Relaxed structures from a DFT study of a Si dangling bond (backed by two Si and one Ge) near the interface of HfO2/SiO2 on Si0.5Ge0.5(001) strained to Si

They can include metastable forms and reference structures, such as a clean host or a free molecule. Learned potentials proposed many of the starting structures, and made any amorphous part.

A periodic cell (Ge80H7Hf66O260Si164, charge +1), relaxed in HSE06:
577
Lattice="10.8885 10.8885 0 -10.8885 10.8885 0 1.0953 -0.3708 38.3968" pbc="T T T"
O -8.046 13.622 0.029
O 2.843 13.623 0.028
O -2.577 8.114 0.076
Si -1.432 9.262 0.144
O -2.578 19.005 0.08
Si -1.432 20.151 0.146
Si 1.963 7.049 0.24
Si -6.862 9.436 0.233
Si 4.024 9.437 0.232
Si -6.864 14.737 0.169
Si 4.024 14.738 0.167
Si 1.964 17.939 0.24
Si 1.592 1.725 0.275
Si -3.679 6.96 0.349
Si 1.592 12.615 0.274
Si -1.786 3.609 0.448
Si -3.418 12.686 0.439
Si 7.47 12.687 0.438
Si -1.787 14.497 0.45
Si -3.681 17.851 0.352
Si 0.198 8.101 1.441
Si 0.199 18.99 1.442
Ge -5.294 8.221 1.529
Ge 5.592 8.226 1.533
Si -8.062 10.975 1.505
Si 2.825 10.976 1.503
Si 3.009 5.478 1.576
Si -2.424 10.92 1.573
Si 8.463 10.922 1.573
Si -5.252 13.632 1.553
Si 5.636 13.633 1.551
Si 3.011 16.367 1.575
Ge 0.061 2.791 1.673
Si -2.588 5.403 1.688
Ge 0.061 13.68 1.673
Si -2.589 16.292 1.69
Si -1.133 6.785 2.932
Ge -9.36 9.512 2.885
Ge 1.529 9.511 2.883
Ge -3.887 9.594 2.945
Ge 7 9.6 2.949
Si -6.645 12.265 2.912
Si 4.243 12.266 2.909
Si -1.133 17.675 2.932
Ge 1.534 4.192 2.978
Ge -6.588 6.839 3.02
Ge 4.298 6.839 3.022
Ge 1.537 15.08 2.977
Ge -1.152 1.317 3.106
Ge -3.975 4.089 3.067
Ge -1.15 12.203 3.104
Ge -3.975 14.976 3.068
Si 2.902 2.739 4.305
Si -2.513 8.161 4.294
Si -5.317 10.911 4.343
Si 5.569 10.92 4.346
Si 2.905 13.627 4.304
Si -2.515 19.05 4.292
Si -2.545 2.736 4.418
Si 0.151 5.488 4.409
Si -7.98 8.221 4.357
Si 2.906 8.223 4.358
Ge -10.645 10.836 4.446
Ge 0.248 10.835 4.446
Si -2.543 13.621 4.416
Si 0.155 16.375 4.405
Ge -5.273 5.487 4.491
Ge 5.615 5.486 4.49
Ge 1.595 1.405 5.801
Si -1.185 4.1 5.788
Ge 4.172 4.096 5.793
Ge 1.552 6.843 5.758
Ge -3.838 6.87 5.822
Ge 7.052 6.868 5.82
Ge -1.224 9.503 5.782
Ge 9.657 9.507 5.781
Si -6.631 9.553 5.768
Si 4.261 9.552 5.765
Ge -3.922 12.242 5.756
Ge 1.604 12.289 5.801
Ge 6.961 12.255 5.765
Si -1.179 14.984 5.783
Ge 4.176 14.983 5.795
Ge 1.558 17.729 5.755
Si 0.149 2.735 7.18
Si -2.509 5.451 7.204
Si 2.885 5.504 7.194
Si -5.288 8.2 7.182
Ge 0.17 8.169 7.217
Si 5.601 8.2 7.18
Si -7.952 10.903 7.189
Si -2.541 10.914 7.166
Si 2.949 10.903 7.189
Si 8.332 10.913 7.167
Ge -5.286 13.628 7.173
Si 0.16 13.62 7.175
Ge 5.605 13.647 7.196
Si -2.505 16.33 7.192
Si 2.886 16.386 7.194
Ge 0.164 19.049 7.201
Ge -3.903 4.14 8.631
Ge 1.534 4.116 8.562
Si -6.629 6.821 8.57
Si 4.264 6.82 8.569
Ge -3.879 9.546 8.569
Ge 7.006 9.538 8.575
Ge -9.349 9.564 8.59
Ge 1.57 9.555 8.599
Ge -6.643 12.28 8.62
Si -1.194 12.253 8.554
Ge 4.262 12.272 8.627
Si 9.666 12.264 8.551
Ge -3.901 14.995 8.595
Ge 1.544 14.994 8.566
Ge -1.206 17.693 8.639
Ge -1.209 6.81 8.655
Si 0.127 10.888 9.947
Si 10.963 10.878 9.938
Si 2.923 2.817 9.985
Si -5.314 5.503 10.027
Si 5.587 5.46 9.975
Si -2.542 8.231 10.04
Si 2.949 8.172 9.977
Si 8.337 8.193 10.024
Ge -5.219 10.926 10.015
Ge 5.672 10.915 10.031
Si -2.542 13.586 9.96
Si 8.33 13.593 9.982
Si 2.941 13.699 9.986
Ge 0.177 16.319 10.046
Si 2.911 19.05 9.952
Ge 0.184 5.446 10.06
Ge 1.478 1.402 11.197
Ge 1.552 12.262 11.234
Ge -1.294 4.103 11.41
Si 4.286 4.13 11.422
Ge 6.958 6.804 11.381
Ge -3.929 6.881 11.434
Ge 1.593 6.851 11.429
Ge 4.301 9.518 11.408
Si 9.659 9.546 11.422
Ge -6.652 9.554 11.351
Si -1.176 9.552 11.422
Ge -1.273 14.957 11.407
Si 4.292 15.004 11.441
Ge 1.572 17.734 11.419
Ge -3.857 12.281 11.481
Ge 7.026 12.277 11.504
Si -8.047 10.987 12.588
Si 2.925 10.978 12.643
Ge 0.129 2.659 12.704
Ge 0.158 13.527 12.693
Si -2.614 5.492 12.845
Si 2.984 5.513 12.824
Si 0.174 8.196 12.801
Si -5.263 13.658 12.839
Si -2.607 16.35 12.811
Si 2.947 16.371 12.805
Si 0.128 19.067 12.775
Ge 5.669 8.171 12.907
Si 8.327 10.827 12.915
Si -2.505 10.867 12.877
Si 5.613 13.639 12.879
Ge -5.339 8.283 12.981
Ge 1.584 4.044 14.003
Ge -9.308 9.591 14.005
Ge 1.621 9.609 14.037
Si -6.654 12.193 14.047
Ge 1.538 14.951 14.023
Si -1.217 17.704 14.149
Si -1.156 6.795 14.158
Si 4.238 12.205 14.153
Ge 9.746 12.159 14.246
Ge -1.122 12.18 14.261
Ge -3.939 15.007 14.31
Ge 6.966 14.995 14.322
Ge 4.209 6.887 14.382
Ge 4.183 17.695 14.384
Ge 7.029 9.511 14.477
Ge -3.669 9.551 14.531
Si -5.862 10.201 14.992
Si 0.039 5.185 15.347
Si -0.013 16.11 15.335
Si 2.651 2.465 15.377
Si 2.636 13.393 15.381
Si 0.54 0.171 15.514
Si -2.178 2.96 15.497
Si -7.697 8.69 15.486
Si 3.27 8.797 15.528
Si 5.059 10.448 15.506
Si 0.559 11.073 15.526
Si -2.2 13.862 15.489
Si -5.03 5.753 15.668
Si 5.842 5.77 15.661
Si -2.564 7.76 15.796
Si 8.259 7.821 15.774
O 1.574 1.367 15.902
O -1.065 4.093 15.928
O 1.567 12.287 15.927
O -1.098 15.003 15.926
O -3.834 6.79 16.058
O 7.061 6.765 16.083
H 0.772 5.841 16.448
H 0.734 16.762 16.432
O 3.113 3.248 16.716
O 3.096 14.189 16.719
O -2.728 13.097 16.825
O 8.175 13.093 16.834
O 0.334 10.26 16.929
H 5.307 10.926 16.896
O 0.325 21.149 16.924
O -8.366 8.719 16.991
O 2.514 8.687 17.003
O 5.136 5.4 17.072
O 5.146 16.317 17.085
O -1.925 18.94 17.243
O -1.907 8.023 17.268
Si 1.32 9.37 17.884
Si 1.305 20.259 17.881
O -4.387 14.435 18.248
O 6.51 14.454 18.228
Si 2.625 3.339 18.265
O -0.783 5.891 18.336
Si -3.004 13.603 18.339
Si 7.885 13.61 18.342
Si 2.617 14.256 18.267
O -0.822 16.785 18.323
O 1.108 3.948 18.367
O 1.1 14.867 18.373
Si 5.335 4.637 18.472
Si -1.035 7.473 18.54
Si 5.338 15.534 18.478
Si -1.063 18.373 18.51
O 0.38 19.106 18.52
O 0.389 8.233 18.552
O -1.623 3.462 18.799
O -1.626 14.347 18.794
O 3.847 4.176 18.947
O -8.189 12.749 18.881
O 2.692 12.776 18.88
Si -0.334 4.462 18.977
O 2.002 10.256 19.045
O 3.849 15.081 18.952
Si -0.351 15.366 18.97
O -8.904 10.241 19.052
O -3.399 12.376 19.283
O 7.475 12.398 19.296
O -4.93 5.569 19.646
O 5.949 5.568 19.639
Si -8.794 11.64 19.872
Si 2.099 11.654 19.864
O -1.835 18.641 19.934
O -1.827 7.734 19.951
O 0.597 1.274 20.231
O 0.598 12.163 20.227
O -4.189 10.069 20.301
O 6.694 10.079 20.301
O -0.117 4.686 20.545
O -0.134 15.594 20.538
Si -3.324 11.428 20.579
Si 7.559 11.437 20.582
O -1.727 11.149 20.761
O 9.157 11.157 20.756
Si -4.478 16.077 21.149
Si -4.472 5.188 21.157
O -7.921 11.481 21.208
O 2.972 11.496 21.201
Si -0.475 1.034 21.391
O -3.029 4.532 21.409
Si -0.471 11.923 21.388
O -3.035 15.42 21.404
Si -1.656 18.878 21.537
Si -1.652 7.986 21.552
Hf -4.857 8.801 21.64
Hf 6.028 8.804 21.633
O -4.473 6.663 21.845
O 6.411 6.665 21.837
O 5.313 15.049 21.784
O -5.58 15.051 21.78
O -0.486 8.944 21.924
O -0.487 19.83 21.916
O 3.283 5.766 22.003
O -3.782 12.092 21.967
O 7.108 12.095 21.973
O 3.287 16.655 22.002
O -0.831 2.415 22.233
Hf -1.138 4.465 22.162
O -6.704 8.235 22.195
O 4.183 8.235 22.197
O -0.83 13.305 22.228
Hf -1.144 15.355 22.157
O -1.536 6.573 22.394
O -2.993 8.562 22.366
O 7.892 8.565 22.355
O -1.544 17.464 22.379
O 2.883 3.155 22.514
Si 3.917 4.377 22.537
O 1.591 7.709 22.481
O 2.883 14.047 22.513
Si 3.919 15.266 22.538
O 1.592 18.597 22.478
O 0.166 0.276 22.669
Si 3.052 7.197 22.7
O 0.173 11.167 22.668
Si 3.053 18.086 22.7
O -5.445 10.267 22.911
O 5.444 10.267 22.91
Hf -7.717 11.932 23.128
Hf 3.171 11.935 23.121
O 0.422 4.812 23.48
Hf 0.731 9.239 23.457
O 0.419 15.701 23.476
Hf 0.728 20.125 23.453
O -8.266 9.962 23.612
O 2.624 9.966 23.609
Hf -3.273 6.645 23.664
Hf -3.274 17.536 23.655
Hf -4.277 11.745 23.862
Hf 6.61 11.744 23.864
O -5.961 12.838 23.909
O 4.926 12.838 23.91
O 1.61 12.715 24.05
O 1.608 1.823 24.051
O 3.87 4.613 24.187
O -4.384 5.022 24.157
O 3.87 15.502 24.188
O -4.385 15.913 24.153
Hf -0.425 1.546 24.29
O -2.001 4.872 24.274
Hf -0.424 12.437 24.286
O -2.454 12.883 24.332
O 8.434 12.88 24.337
O -2.002 15.764 24.268
O 3.386 7.224 24.372
O -4.973 7.623 24.372
O 5.915 7.624 24.369
O 3.386 18.113 24.371
Hf 1.873 3.835 24.511
Hf -6.415 9.204 24.461
Hf 4.474 9.205 24.46
Hf 1.872 14.726 24.508
O 0.607 7.833 24.988
O 0.606 18.721 24.986
Hf -0.43 6.038 25.065
O -2.122 7.45 25.115
O -0.219 10.616 25.064
O 10.669 10.613 25.066
Hf -0.432 16.926 25.062
O -2.124 18.338 25.11
O -4.64 10.166 25.228
O 6.248 10.164 25.228
Hf 5.076 5.932 25.319
Hf -3.359 14.507 25.345
Hf 7.529 14.505 25.348
Hf 5.075 16.819 25.322
O -7.149 11.232 25.388
O 3.74 11.231 25.391
O 0.146 3.074 25.59
O 0.144 13.964 25.588
O 1.41 5.491 25.787
O 1.408 16.38 25.785
O -4.28 12.575 25.862
O 6.605 12.574 25.863
Hf -6.316 13.089 26.044
Hf 4.569 13.088 26.043
O 2.745 3.009 26.222
O 2.743 13.901 26.221
Hf 2.188 7.324 26.341
O -5.271 14.907 26.257
O 5.616 14.907 26.261
Hf 2.187 18.213 26.34
O -7.149 8.784 26.356
O 3.739 8.784 26.356
O -4.157 6.276 26.656
O 6.731 6.276 26.655
O 3.788 6.037 26.837
O 3.786 16.926 26.837
O -1.069 6.001 26.939
O -2.249 9.773 26.852
O 8.637 9.773 26.851
O -1.071 16.891 26.935
Hf -2.555 7.588 27.116
Hf 8.333 7.588 27.112
Hf -0.331 10.434 27.12
Hf 10.556 10.431 27.12
Hf -4.033 10.649 27.09
Hf 6.854 10.648 27.091
O 1.485 0.778 27.183
O -2.871 3.761 27.241
O 1.311 9.126 27.201
Hf -7.841 10.479 27.24
Hf 3.048 10.478 27.241
O 1.486 11.668 27.184
O -2.871 14.65 27.239
O 1.311 20.014 27.2
O -0.93 1.461 27.37
O -0.93 12.351 27.37
Hf 0.966 2.715 27.492
Hf 0.966 13.605 27.49
O -6.165 11.788 27.674
O 4.722 11.789 27.676
O -4.35 8.825 27.891
O 6.537 8.824 27.891
Hf -4.347 4.924 28.227
Hf -4.346 15.813 28.225
O -0.882 18.828 28.348
O 1.974 6.907 28.395
O -0.883 7.938 28.352
O 1.971 17.794 28.395
O -0.472 3.917 28.532
O -3.596 12.033 28.514
O 7.292 12.032 28.515
O -0.472 14.808 28.531
O 2.273 3.789 28.647
O 2.273 14.678 28.647
Hf -1.985 13.392 28.709
Hf 8.903 13.39 28.709
Hf 3.409 5.473 28.819
O -5.948 14.568 28.788
O 4.94 14.57 28.792
Hf 3.408 16.362 28.82
O -2.833 6.18 28.875
O -2.833 17.07 28.872
Hf -0.901 5.861 29.079
Hf -0.902 16.751 29.077
O -5.64 6.399 29.174
O 5.249 6.398 29.174
O -8.088 9.724 29.199
O 2.8 9.723 29.201
O -0.236 10.333 29.197
O 10.652 10.333 29.198
Hf 0.862 8.515 29.305
Hf 0.862 19.403 29.305
Hf -5.261 12.776 29.532
Hf 5.627 12.776 29.532
O 0.953 1.871 29.684
Hf -5.088 8.336 29.719
Hf 5.801 8.335 29.72
O 0.952 12.761 29.684
O -3.56 14.36 29.737
O 7.328 14.359 29.738
O -5.452 10.487 29.974
O 5.436 10.486 29.974
O -7.125 12.401 30.225
O 3.762 12.401 30.226
O 0.209 6.939 30.441
O 0.206 17.83 30.441
Hf 2.387 2.974 30.529
Hf 2.386 13.862 30.529
O -1.59 12.765 30.596
O 9.299 12.764 30.597
O 2.929 5.109 30.702
O -3.478 8.217 30.704
O 7.411 8.216 30.705
O 2.926 15.999 30.702
Hf -7.247 10.371 30.847
Hf 3.642 10.371 30.848
Hf 0.034 11.378 30.91
Hf 10.923 11.377 30.911
O -1.316 4.653 31.082
O -1.316 15.542 31.082
O -6.445 8.485 31.221
O 4.444 8.485 31.221
O 0.931 9.361 31.212
O 0.933 20.25 31.212
O -5.005 13.391 31.573
O 5.884 13.389 31.574
Hf -2.929 14.132 31.727
Hf 7.959 14.131 31.727
O 1.978 0.851 31.927
O 1.976 11.739 31.926
O 1.096 3.692 31.986
O 1.095 14.58 31.987
Si -0.273 4.497 32.294
Si -3.142 8.41 32.269
Si 7.746 8.41 32.269
Si -0.274 15.386 32.294
O 3.539 3.39 32.389
O -3.781 4.924 32.419
O 3.539 14.28 32.388
O -3.781 15.813 32.421
O -1.685 7.847 32.528
Hf 0.303 7.867 32.47
O -1.685 18.736 32.529
Hf 0.303 18.756 32.47
O 2.43 7.218 32.587
O -3.39 9.954 32.649
O 7.498 9.954 32.649
O -0.978 10.988 32.604
O 9.911 10.987 32.604
O 2.43 18.107 32.587
Hf 2.548 5.192 32.781
Si -6.03 13.492 32.841
Si 4.858 13.492 32.84
Hf 2.547 16.08 32.781
O 0.384 5.813 32.942
O 0.384 16.702 32.941
O -7.64 9.845 33.022
O 3.248 9.845 33.022
O -3.044 12.597 32.96
O 7.845 12.597 32.96
O -4.348 7.593 33.084
O 6.54 7.593 33.085
O -6.607 12.013 33.21
O 4.28 12.014 33.209
O 4.765 5.957 33.272
Hf -6.797 7.957 33.284
Hf 4.091 7.957 33.285
Si -2.446 11.138 33.251
Si 8.442 11.138 33.251
Si -8.113 11.365 33.315
Si 2.774 11.365 33.314
O 4.765 16.845 33.272
O -1.077 3.579 33.4
Si -4.477 5.944 33.422
Si 6.412 5.944 33.423
O -1.078 14.47 33.401
O -5.437 14.204 34.182
O 5.451 14.204 34.181
O 0.325 8.713 34.266
O 0.324 19.601 34.267
O 1.949 0.78 34.63
O 1.948 11.669 34.629
O 2.472 5.212 34.742
O 2.471 16.101 34.743
O -3.672 5.847 34.838
O -3.673 16.736 34.84
O -2.596 10.957 34.874
O 8.293 10.957 34.874
Si -0.872 3.427 35.058
O 3.454 7.623 35.143
Si -0.872 14.317 35.059
O 3.454 18.512 35.143
O 0.648 2.872 35.419
O 0.648 13.762 35.419
O -1.222 4.905 35.592
O -1.595 7.456 35.587
O -2.066 13.391 35.589
O 8.822 13.391 35.589
O -1.224 15.794 35.595
O -1.596 18.345 35.589
O 3.51 2.526 35.668
Si -0.102 8.134 35.698
O 3.509 13.415 35.667
Si -5.756 13.677 35.706
Si 5.133 13.677 35.705
Si -0.103 19.022 35.699
Si 1.982 1.94 35.768
Si -2.368 6.05 35.794
Si 2.479 6.462 35.76
O -4.666 12.457 35.833
O 6.222 12.457 35.832
Si 1.982 12.83 35.767
Si -2.37 16.94 35.796
Si 2.478 17.351 35.76
Si -3.056 12.131 35.879
Si 7.833 12.131 35.878
O 0.975 6.988 36.06
O 0.975 17.877 36.06
O -0.054 9.205 36.952
O -5.429 14.664 36.966
O 5.46 14.665 36.964
O -0.054 20.094 36.953
O 1.9 1.228 37.221
O 2.896 5.891 37.226
O 1.899 12.117 37.22
O 2.896 16.78 37.226
O -2.978 5.958 37.296
O -2.98 16.85 37.298
H -5.17 9.618 37.386
H 5.717 9.616 37.384
O -2.743 11.675 37.387
O 8.145 11.675 37.386
H -0.223 3.665 37.514
H -0.225 14.553 37.515
O -6.89 7.95 38.227
O 3.997 7.949 38.228
